Relaxed crystal structures

CrTaO4 (I41md), relaxed in r2SCAN+rVV10:
{"group": "I4_1md", "cell": {"a": 6.564, "c": 6.006}, "sites": [["Ta", "4a", 0, 0, 0], ["Cr", "4a", 0, 0, 0.4895], ["O", "8b", 0, 0.3041, -0.0118], ["O", "8b", 0, 0.3011, 0.4847]]}

FeTa2O6 (P42/mnm), relaxed in r2SCAN+rVV10:
{"group": "P4_2/mnm", "cell": {"a": 4.757, "c": 9.108}, "sites": [["Fe", "2a", 0, 0, 0], ["Ta", "4e", 0, 0, 0.3301], ["O", "4f", 0.3091, 0.3091, 0], ["O", "8j", 0.2934, 0.2934, 0.3226]]}

TaVO4 (P2/c), relaxed in r2SCAN+rVV10:
{"group": "P2/c", "cell": {"a": 4.625, "b": 5.573, "c": 5.039, "beta": 88.44}, "sites": [["V", "2f", 0.5, 0.6524, 0.25], ["Ta", "2e", 0, 0.1765, 0.25], ["O", "4g", 0.2255, 0.1157, 0.9172], ["O", "4g", 0.2688, 0.3834, 0.4112]]}

TaVO4 (P-421m), relaxed in r2SCAN+rVV10:
{"group": "P-42_1m", "cell": {"a": 4.658, "c": 6.053}, "sites": [["V", "2c", 0, 0.5, 0.1217], ["Ta", "2c", 0, 0.5, 0.6377], ["O", "4e", 0.1989, 0.6989, 0.3805], ["O", "4e", 0.2019, 0.7019, 0.8702]]}
